Relaxed surfaces of CdBe4Te5 (I-4)

Miller indices refer to the conventional cell with roughly a = 9.0 Å, c = 5.7 Å. A slab's termination, or an adsorbate's site, needn't be the most stable one. Unless it was free, the lattice is the bulk crystal's, which may come from another functional.

A (120) slab (24 Be, 6 Cd and 30 Te atoms), relaxed in r2SCAN+rVV10:
60
Lattice="5.7367 0 0 0 20.1358 0 0 0 24.8444" pbc="T T F"
Te 3.953 0.107 6.761
Te 4.522 11.795 7.01
Te 4.586 16.408 7.056
Te 4.342 4.026 7.235
Te 4.271 7.99 7.218
Cd 3.206 14.115 7.591
Be 3.187 18.203 7.68
Be 3.126 2.08 7.753
Be 3.172 5.996 7.846
Be 3.199 10.001 7.793
Cd 5.497 0.014 9.091
Te 1.229 6.063 9.181
Be 5.67 8.102 9.226
Be 5.615 12.005 9.194
Be 5.64 16.149 9.25
Be 5.662 4.027 9.3
Te 1.482 2.174 9.439
Te 1.388 10.052 9.35
Te 1.163 14.08 9.427
Te 1.509 17.991 9.355
Te 4.062 12.109 11.119
Be 2.753 14.159 11.313
Te 4.229 16.122 11.306
Te 4.413 3.837 11.426
Te 4.45 8.243 11.367
Be 2.815 10.044 11.371
Be 2.777 2.025 11.526
Cd 2.779 6.052 11.483
Be 2.763 18.089 11.453
Te 4.072 20.122 11.525
Be 5.645 16.097 13.318
Te 1.204 18.136 13.32
Be 5.632 0.034 13.392
Cd 5.648 12.07 13.361
Te 1.545 14.285 13.418
Te 1.361 2 13.538
Be 5.621 3.963 13.531
Be 5.684 8.078 13.473
Te 1.582 9.879 13.478
Te 1.193 6.014 13.725
Te 4.032 4.042 15.417
Te 4.35 15.948 15.406
Te 4.377 0.131 15.489
Te 4.257 8.07 15.494
Be 2.793 14.095 15.545
Be 2.772 1.973 15.595
Be 2.802 10.02 15.619
Be 2.746 6.117 15.65
Te 4.097 12.059 15.663
Cd 2.629 18.109 15.753
Be 0.304 12.127 16.999
Be 0.331 8.121 17.051
Be 0.258 16.043 17.091
Be 0.319 20.055 17.164
Cd 0.338 4.007 17.254
Te 1.403 10.132 17.627
Te 1.474 14.096 17.609
Te 1.718 1.714 17.789
Te 1.654 6.327 17.835
Te 1.084 18.016 18.083

A (312) slab (24 Be, 6 Cd and 30 Te atoms), relaxed in r2SCAN+rVV10 with the first 20 atoms held:
60
Lattice="6.9837 0 0 2.2714 16.4807 0 0 0 24.9515" pbc="T T F"
Te 5.918 4.184 11.232
Te 3.494 7.156 11.448
Be 8.055 13.212 11.425
Be 1.18 3.361 11.464
Be 5.835 6.578 11.51
Cd 3.449 9.9 11.474
Te 7.848 10.82 11.517
Te 5.763 14.021 11.474
Be 5.712 16.45 11.496
Te 1.251 0.96 11.699
Te 2.384 14.084 13.253
Be 2.249 6.632 13.446
Te 4.672 0.576 13.468
Cd 4.628 3.32 13.495
Te 2.042 4.24 13.538
Te 6.941 7.44 13.495
Be 6.89 9.87 13.517
Be 4.629 13.261 13.485
Be 2.301 16.478 13.531
Te 4.7 10.861 13.72
Te 1.395 0.888 6.821
Te 5.754 3.689 7.118
Te 3.058 7.431 7.188
Te 7.99 10.679 7.243
Te 5.738 14.015 7.301
Cd 5.506 6.34 7.697
Be 0.947 3.005 7.766
Be 3.07 9.706 7.807
Be 5.532 16.32 7.803
Be 7.776 12.944 7.863
Cd 0.179 0.124 9.23
Te 4.701 10.754 9.155
Be 4.648 3.317 9.277
Te 2.323 4.123 9.388
Be 2.297 6.592 9.36
Be 6.977 9.951 9.361
Be 4.681 13.179 9.362
Te 2.326 13.83 9.408
Te 4.494 0.897 9.508
Te 7.05 7.538 9.619
Te 3.554 7.513 15.341
Te 1.15 0.857 15.521
Te 8.116 10.537 15.55
Be 3.47 0.043 15.564
Be 5.822 6.703 15.635
Be 3.496 9.933 15.648
Te 5.563 14.122 15.555
Be 1.135 3.306 15.671
Cd 8.227 13.316 15.715
Te 5.88 4.248 15.816
Be 4.368 3.015 17.143
Be 6.519 9.748 17.127
Be 4.237 13.071 17.205
Be 9.023 16.303 17.154
Cd 1.967 6.412 17.288
Te 4.614 0.722 17.625
Te 4.468 10.768 17.746
Te 2.246 3.751 17.816
Te 6.518 7.517 17.85
Te 2.38 14.18 18.134

A (130) slab (32 Be, 8 Cd and 40 Te atoms), relaxed in r2SCAN+rVV10 with the first 26 atoms held:
80
Lattice="11.4734 0 0 2.8684 14.2381 0 0 0 25.7705" pbc="T T F"
Be 2.859 13.73 11.159
Be 8.596 13.73 11.159
Te 1.434 1.424 11.461
Te 7.171 1.424 11.461
Be 5.728 3.356 11.764
Be 11.464 3.356 11.764
Te 1.244 5.366 12.225
Te 6.981 5.366 12.225
Be 5.746 7.422 12.377
Be 11.482 7.422 12.377
Te 7.361 9.203 12.556
Te 13.098 9.203 12.556
Cd 5.737 11.391 12.885
Cd 11.473 11.391 12.885
Te 7.361 13.578 13.215
Te 13.098 13.578 13.215
Be 2.877 1.121 13.393
Be 8.614 1.121 13.393
Te 4.112 3.177 13.546
Te 9.849 3.177 13.546
Be 2.859 5.187 14.007
Be 8.596 5.187 14.007
Te 4.303 7.119 14.309
Te 10.039 7.119 14.309
Be 2.859 9.051 14.612
Be 8.596 9.051 14.612
Cd 10.337 1.691 7.17
Te 1.601 2.169 7.234
Te 7.501 1.898 7.331
Te 7.015 6.069 7.449
Te 1.259 6.138 7.508
Be 6.33 3.882 8.031
Be 11.947 4.032 8.153
Te 7.255 9.938 8.422
Te 13.001 9.974 8.423
Be 6.093 7.896 8.656
Be 11.827 7.953 8.685
Te 7.183 13.896 9.123
Te 12.852 13.868 9.244
Be 6.105 11.823 9.323
Be 11.767 11.77 9.316
Be 2.818 1.531 9.394
Be 8.555 1.582 9.498
Te 4.502 3.447 9.582
Te 10.171 3.566 9.741
Cd 2.762 5.622 9.844
Cd 8.415 5.731 9.84
Te 4.433 7.802 10.331
Te 10.167 7.831 10.345
Be 2.869 9.669 10.47
Be 8.573 9.661 10.467
Te 4.143 11.717 10.653
Te 9.85 11.708 10.667
Te 4.139 11.056 15.118
Te 9.855 11.081 15.105
Be 2.859 13.1 15.298
Be 8.583 13.131 15.306
Te 1.559 0.711 15.426
Te 7.304 0.742 15.439
Cd 11.282 2.815 15.929
Cd 5.631 2.917 15.929
Te 1.564 4.982 16.032
Te 7.371 5.09 16.185
Be 11.421 6.973 16.276
Be 5.688 7 16.373
Be 6.104 10.929 16.436
Te 12.848 8.932 16.53
Be 11.769 11.042 16.465
Te 7.187 8.866 16.645
Be 3.225 0.575 17.08
Be 8.958 0.663 17.119
Te 7.262 12.796 17.341
Te 12.995 12.855 17.355
Be 3.339 4.507 17.618
Be 9.201 4.667 17.739
Te 4.124 2.399 18.257
Te 9.887 2.481 18.327
Te 10.37 6.651 18.442
Te 4.471 6.37 18.535
Cd 1.736 6.862 18.593

A (100) slab (12 Be, 3 Cd and 15 Te atoms), relaxed in r2SCAN+rVV10:
30
Lattice="5.7367 0 0 0 9.005 0 0 0 28.9155" pbc="T T F"
Te 4.404 5.78 7.633
Be 5.714 4.039 8.152
Te 1.314 2.319 8.634
Be 5.365 7.092 9.383
Cd 2.89 4.388 9.689
Te 4.239 0.057 9.826
Be 0.069 1.685 10.727
Te 1.346 6.412 10.855
Be 2.935 8.139 11.644
Te 4.515 3.495 11.783
Te 1.64 0.997 12.455
Be 0.032 5.377 12.663
Te 4.159 7.019 13.443
Be 2.926 2.763 13.517
Cd 0.038 0 14.458
Te 1.46 4.502 14.458
Be 2.926 6.242 15.398
Te 4.159 1.986 15.472
Be 0.032 3.628 16.253
Te 1.64 8.008 16.46
Te 4.515 5.51 17.132
Be 2.935 0.866 17.272
Te 1.346 2.593 18.06
Be 0.069 7.32 18.188
Te 4.239 8.948 19.089
Cd 2.89 4.617 19.227
Be 5.365 1.913 19.533
Te 1.314 6.686 20.282
Be 5.714 4.966 20.764
Te 4.404 3.225 21.283

A (110) slab (16 Be, 4 Cd and 20 Te atoms), relaxed in r2SCAN+rVV10 with the first 14 atoms held:
40
Lattice="6.9837 0 0 2.2714 10.461 0 0 0 27.115" pbc="T T F"
Te 4.515 3.816 11.454
Te 2.159 9.046 11.454
Be 2.27 4.158 12.237
Be 6.897 9.389 12.237
Te 1.407 1.998 12.874
Te 6.035 7.229 12.874
Cd 5.806 2.615 13.557
Cd 3.449 7.846 13.557
Te 4.555 0.27 14.241
Te 2.199 5.501 14.241
Be 2.365 1.056 14.878
Be 6.993 6.286 14.878
Te 5.762 4.377 15.661
Te 3.405 9.608 15.661
Te 3.497 2.928 7.524
Te 7.919 7.843 7.575
Cd 8.975 10.24 7.712
Be 1.686 3.537 8.754
Be 6.033 8.577 8.88
Te 4.554 6.785 8.967
Te 6.959 1.914 9.24
Be 4.479 2.26 9.566
Be 2.299 7.343 9.662
Te 3.509 0.026 10.305
Te 1.146 5.269 10.351
Be 1.195 0.553 10.94
Be 5.757 5.814 10.861
Be 8.06 9.88 16.204
Be 3.459 4.832 16.263
Te 2.31 2.685 16.728
Te 6.899 7.817 16.896
Be 6.885 3.219 17.395
Be 4.49 8.46 17.535
Te 5.79 1.109 17.96
Be 3.49 1.209 18.221
Te 3.488 6.327 18.201
Be 8.145 6.254 18.327
Te 6.987 4.471 19.49
Te 4.842 10.007 19.595
Cd 1.062 1.87 19.695

A (110) slab (16 Be, 4 Cd and 20 Te atoms), relaxed in r2SCAN+rVV10:
40
Lattice="5.7367 0 0 0 12.735 0 0 0 27.115" pbc="T T F"
Te 4.489 4.307 7.499
Te 1.778 10.501 7.52
Cd 0.211 12.628 7.699
Be 3.124 3.026 8.76
Be 0.349 9.033 8.827
Te 1.389 6.969 8.881
Te 3.94 0.77 9.198
Be 5.569 5.145 9.457
Be 2.765 11.365 9.64
Te 1.326 3.274 10.323
Te 4.267 9.549 10.313
Be 2.744 7.623 10.783
Be 5.683 1.351 10.933
Te 4.095 5.711 11.362
Te 1.204 12.057 11.401
Be 2.828 3.827 12.206
Be 5.674 10.16 12.263
Te 1.573 8.452 12.801
Te 4.431 2.095 12.857
Cd 5.654 6.365 13.521
Cd 2.785 0.002 13.594
Te 1.562 4.272 14.258
Te 4.442 10.65 14.314
Be 5.697 2.541 14.909
Be 2.806 8.942 14.852
Te 4.072 7.045 15.714
Te 1.227 0.656 15.752
Be 2.814 5.016 16.182
Be 5.612 11.479 16.332
Te 4.195 3.094 16.792
Te 1.399 9.554 16.802
Be 5.634 7.738 17.475
Be 2.701 1.223 17.658
Te 1.071 5.598 17.917
Te 4.258 12.134 18.234
Be 3.218 10.069 18.288
Be 0.255 3.341 18.355
Cd 3.079 6.475 19.416
Te 1.62 2.06 19.616
Te 4.647 8.602 19.595

A (312) slab (36 Be, 9 Cd and 45 Te atoms), relaxed in r2SCAN+rVV10 with the first 30 atoms held:
90
Lattice="6.9837 0 0 2.2714 16.4807 0 0 0 31.0141" pbc="T T F"
Te 2.384 14.084 13.253
Be 2.249 6.632 13.446
Te 4.672 0.576 13.468
Cd 4.628 3.32 13.495
Te 2.042 4.24 13.538
Te 6.941 7.44 13.495
Be 6.89 9.87 13.517
Be 4.629 13.261 13.485
Be 2.301 16.478 13.531
Te 4.7 10.861 13.72
Te 3.562 7.504 15.273
Be 3.427 0.052 15.467
Te 1.136 0.86 15.515
Be 1.084 3.29 15.538
Be 5.807 6.681 15.506
Te 8.121 10.476 15.489
Cd 8.077 13.22 15.515
Be 3.479 9.898 15.551
Te 5.492 14.14 15.559
Te 5.878 4.28 15.741
Te 4.74 0.923 17.294
Be 6.986 0.101 17.527
Te 2.315 3.896 17.51
Cd 2.271 6.64 17.536
Be 6.877 9.952 17.488
Te 4.585 10.76 17.536
Be 4.657 3.317 17.572
Te 6.67 7.56 17.579
Be 4.533 13.19 17.559
Te 2.344 14.181 17.761
Te 1.404 0.895 6.745
Te 5.741 3.679 7.055
Te 3.04 7.422 7.121
Te 7.97 10.669 7.176
Te 5.723 14.009 7.228
Be 0.936 3.002 7.707
Cd 5.482 6.326 7.653
Be 3.049 9.696 7.746
Be 7.756 12.933 7.803
Be 5.52 16.312 7.751
Cd 0.16 0.111 9.127
Te 4.679 10.74 9.102
Be 4.632 3.304 9.212
Te 2.31 4.12 9.332
Be 2.279 6.588 9.293
Be 6.957 9.94 9.292
Be 4.656 13.164 9.274
Te 2.309 13.823 9.346
Te 4.486 0.887 9.459
Te 7.035 7.53 9.568
Te 5.889 4.163 11.166
Be 1.183 3.365 11.415
Te 3.466 7.156 11.377
Cd 3.45 9.915 11.45
Te 7.826 10.811 11.44
Be 8.056 13.234 11.382
Te 5.737 14.002 11.377
Be 5.831 6.579 11.465
Be 5.735 16.441 11.47
Te 1.239 0.942 11.595
Te 8.163 10.796 19.42
Cd 3.49 0.09 19.615
Be 1.083 3.37 19.563
Te 5.746 4.171 19.645
Be 5.711 6.631 19.634
Be 3.459 9.981 19.565
Be 8.1 13.218 19.61
Te 5.746 13.808 19.608
Te 0.866 0.958 19.69
Te 3.483 7.571 19.828
Te 2.37 4.243 21.466
Te 2.226 14.066 21.627
Te 6.925 7.275 21.671
Te 4.371 10.847 21.652
Be 4.54 13.251 21.687
Be 6.938 0.029 21.813
Be 4.637 3.438 21.778
Be 2.301 6.661 21.773
Cd 7.025 10.048 21.889
Te 4.702 0.982 21.959
Be 5.326 6.478 23.245
Be 3.051 9.806 23.314
Be 7.837 13.036 23.269
Be 5.452 16.22 23.271
Cd 0.778 3.132 23.406
Te 5.693 13.924 23.744
Te 3.277 7.503 23.861
Te 1.063 0.475 23.957
Te 5.339 4.255 23.989
Te 8.199 10.927 24.275

A (120) slab (36 Be, 9 Cd and 45 Te atoms), relaxed in r2SCAN+rVV10 with the first 30 atoms held:
90
Lattice="5.7367 0 0 0 20.1358 0 0 0 30.8851" pbc="T T F"
Te 1.244 18.139 13.231
Be 5.728 0.058 13.403
Te 1.434 2.014 13.429
Te 1.625 9.87 13.412
Cd 0 12.081 13.429
Te 1.625 14.293 13.446
Be 0.009 16.082 13.371
Be 5.728 3.969 13.455
Be 0.009 8.081 13.487
Te 1.244 6.024 13.627
Te 4.112 4.044 15.244
Be 2.877 1.987 15.384
Be 2.859 6.099 15.416
Te 4.303 8.054 15.443
Te 4.493 15.91 15.426
Cd 2.868 18.122 15.443
Te 4.493 0.198 15.459
Be 2.859 10.01 15.469
Be 2.877 14.121 15.501
Te 4.112 12.065 15.641
Te 1.244 10.085 17.258
Te 1.625 1.815 17.439
Be 0.009 8.028 17.398
Be 5.728 12.14 17.43
Be 0.009 0.026 17.514
Cd 0 4.027 17.456
Te 1.625 6.239 17.473
Te 1.434 14.095 17.456
Be 5.728 16.05 17.482
Te 1.244 18.105 17.654
Te 4.062 0.087 6.72
Te 4.607 11.81 7.013
Te 4.68 16.384 7.055
Te 4.416 4.027 7.151
Te 4.355 8.005 7.181
Cd 3.27 14.114 7.601
Be 3.282 18.191 7.64
Be 3.213 2.07 7.673
Be 3.254 6 7.774
Be 3.278 10.01 7.764
Cd 5.582 0 9.072
Te 1.304 6.064 9.1
Be 0.005 4.025 9.214
Be 0.014 8.107 9.194
Be 5.691 12.009 9.203
Te 1.47 10.058 9.322
Be 5.723 16.141 9.258
Te 1.602 17.982 9.31
Te 1.566 2.17 9.355
Te 1.247 14.076 9.454
Te 4.159 12.105 11.148
Te 4.502 3.842 11.34
Te 4.528 8.242 11.344
Be 2.896 10.042 11.33
Be 2.844 14.15 11.333
Te 4.315 16.114 11.329
Be 2.868 2.028 11.432
Cd 2.857 6.052 11.394
Be 2.845 18.087 11.401
Te 4.158 20.122 11.509
Te 4.158 16.122 19.376
Te 4.528 7.867 19.541
Cd 2.857 10.057 19.491
Te 4.502 12.267 19.545
Be 2.868 14.081 19.453
Be 2.845 18.158 19.484
Be 2.844 1.959 19.552
Be 2.896 6.066 19.555
Te 4.315 20.13 19.556
Te 4.159 4.004 19.737
Te 1.247 2.033 21.431
Te 1.566 13.939 21.53
Te 1.47 6.051 21.563
Te 1.602 18.263 21.575
Be 5.723 20.103 21.627
Be 5.691 4.099 21.682
Be 0.014 8.002 21.691
Be 0.005 12.084 21.671
Te 1.304 10.044 21.785
Cd 5.582 16.108 21.814
Be 3.278 6.099 23.121
Be 3.254 10.108 23.111
Be 3.213 14.039 23.212
Be 3.282 18.054 23.245
Cd 3.27 1.995 23.284
Te 4.355 8.104 23.704
Te 4.416 12.082 23.734
Te 4.68 19.86 23.83
Te 4.607 4.298 23.872
Te 4.062 16.021 24.165
